Relaxed structures: I4/mmm Ba2ZnN2(110) on P42/mnm TiO2(110)

1 cell of Ba2ZnN2(110) on 2 of TiO2(110), with [1-10] along [001]; the film is strained by +0.9% and +0.5% in the plane and −0.2% along its normal. The learned potential PET-MAD placed the film on the substrate, for up to three pairs of terminations. DFT then relaxed up to 6 Å on each side of the interface, with the rest of the substrate held and the rest of the film rigid, and the same atoms of each slab alone.

The interface (16 Ba, 16 N, 48 O, 24 Ti and 8 Zn atoms), relaxed in r2SCAN+rVV10:
112
Lattice="-5.9148 0 0 -2.9574 -6.4877 0 0 0 56" pbc="T T F"
O -5.905 -0.003 7.225
O -2.947 -0.003 7.225
Ti -7.375 -6.484 8.287
Ti -4.418 -6.484 8.287
O -7.389 -4.462 8.353
O -4.431 -4.462 8.353
O -4.43 -2.027 8.359
O -1.473 -2.027 8.359
Ti -5.911 -3.243 8.68
Ti -2.954 -3.243 8.68
O -5.915 -6.485 9.764
O -2.957 -6.485 9.764
O -5.915 -3.245 10.477
O -2.957 -3.245 10.477
Ti -5.903 -0.001 11.615
Ti -2.946 -0.001 11.615
O -7.394 -5.19 11.725
O -4.436 -5.19 11.725
O -4.437 -1.301 11.724
O -1.48 -1.301 11.724
Ti -4.437 -3.245 11.836
Ti -1.479 -3.245 11.836
O -5.915 -3.244 13.012
O -2.957 -3.244 13.012
O -2.957 0 13.716
O 0 0 13.716
O -7.394 -4.514 14.986
O -4.436 -4.514 14.986
Ti -5.915 -3.244 14.986
Ti -2.957 -3.244 14.986
O -4.436 -1.974 14.986
O -1.479 -1.974 14.986
Ti -4.436 0 14.986
Ti -1.479 0 14.986
O -2.957 0 16.256
O 0 0 16.256
O -5.915 -3.244 16.96
O -2.957 -3.244 16.96
O -7.394 -5.218 18.23
O -4.436 -5.218 18.23
Ti -4.436 -3.244 18.23
Ti -1.479 -3.244 18.23
O -4.436 -1.27 18.23
O -1.479 -1.27 18.23
Ti -2.957 0 18.23
Ti 0 0 18.23
O -5.915 -3.244 19.499
O -2.957 -3.244 19.499
O -2.957 0 20.203
O 0 0 20.203
Ti -7.393 -6.484 21.403
Ti -4.436 -6.485 21.392
O -7.393 -4.537 21.493
O -4.436 -4.531 21.483
Ti -5.911 -3.241 21.522
Ti -2.954 -3.242 21.522
O -4.436 -1.953 21.494
O -1.479 -1.958 21.485
O -2.941 0 22.778
O -0.019 0 22.778
O -5.915 -3.247 23.462
O -2.958 -3.247 23.462
Ti -2.957 -0.001 24.568
Ti -0.005 -0.001 24.569
Ti -7.406 -3.285 24.834
Ti -4.449 -3.205 24.835
O -7.397 -5.267 24.882
O -4.439 -1.224 24.882
O -4.44 -5.268 24.997
O -1.482 -1.224 24.989
O -5.92 -3.245 25.998
O -2.962 -3.246 25.998
Ba -4.449 -4.371 28.159
Ba -1.49 -2.158 28.176
Zn -4.449 -0.024 28.476
N -7.403 -4.714 28.628
N -4.452 -1.821 28.641
Zn -1.494 -0.031 31.245
N -4.451 -4.706 31.296
Ba -7.408 -4.478 31.27
Ba -4.45 -2.072 31.274
N -1.495 -1.845 31.296
N -7.41 -4.69 34.198
Ba -4.452 -4.499 34.197
Ba -1.495 -2.048 34.198
N -4.452 -1.857 34.198
Zn -4.452 -0.03 34.197
N -4.452 -4.69 37.124
Ba -7.41 -4.499 37.124
Ba -4.452 -2.048 37.124
N -1.495 -1.857 37.124
Zn -1.495 -0.03 37.124
N -7.41 -4.69 40.05
Ba -4.452 -4.499 40.05
Ba -1.495 -2.048 40.05
N -4.452 -1.857 40.05
Zn -4.452 -0.03 40.05
N -4.452 -4.69 42.976
Ba -7.41 -4.499 42.976
Ba -4.452 -2.048 42.976
N -1.495 -1.857 42.976
Zn -1.495 -0.03 42.976
Ba -4.453 -4.502 45.886
Ba -1.497 -2.042 45.884
N -7.417 -4.694 45.979
N -4.464 -1.853 45.98
Zn -4.458 -0.03 45.972
N -4.458 -4.703 48.647
N -1.52 -1.855 48.645
Ba -7.41 -4.409 48.783
Ba -4.45 -2.138 48.784
Zn -1.507 -0.034 48.766

The strained slab of I4/mmm Ba2ZnN2(110) alone (16 Ba, 16 N and 8 Zn atoms), relaxed in r2SCAN+rVV10:
40
Lattice="-5.9148 0 0 -2.9574 -6.4877 0 0 0 33.6" pbc="T T F"
Ba -4.465 -4.428 6.589
Ba -1.507 -2.134 6.59
Zn -4.468 -0.038 6.627
N -7.423 -4.696 6.735
N -4.473 -1.868 6.735
N -4.466 -4.7 9.415
N -1.51 -1.859 9.413
Zn -1.508 -0.036 9.425
Ba -7.421 -4.517 9.492
Ba -4.464 -2.042 9.492
N -7.42 -4.696 12.409
Ba -4.462 -4.504 12.409
Ba -1.505 -2.054 12.409
N -4.462 -1.863 12.409
Zn -4.462 -0.035 12.409
N -4.462 -4.696 15.335
Ba -7.42 -4.504 15.335
Ba -4.462 -2.054 15.335
N -1.505 -1.863 15.335
Zn -1.505 -0.035 15.335
N -7.42 -4.696 18.261
Ba -4.462 -4.504 18.261
Ba -1.505 -2.054 18.261
N -4.462 -1.863 18.261
Zn -4.462 -0.035 18.261
N -4.462 -4.696 21.188
Ba -7.42 -4.504 21.188
Ba -4.462 -2.054 21.188
N -1.505 -1.863 21.188
Zn -1.505 -0.035 21.187
Ba -4.463 -4.508 24.097
Ba -1.507 -2.047 24.095
N -7.427 -4.7 24.191
N -4.474 -1.859 24.191
Zn -4.468 -0.035 24.184
N -4.468 -4.708 26.859
N -1.53 -1.861 26.856
Ba -7.42 -4.414 26.995
Ba -4.46 -2.144 26.995
Zn -1.517 -0.04 26.977
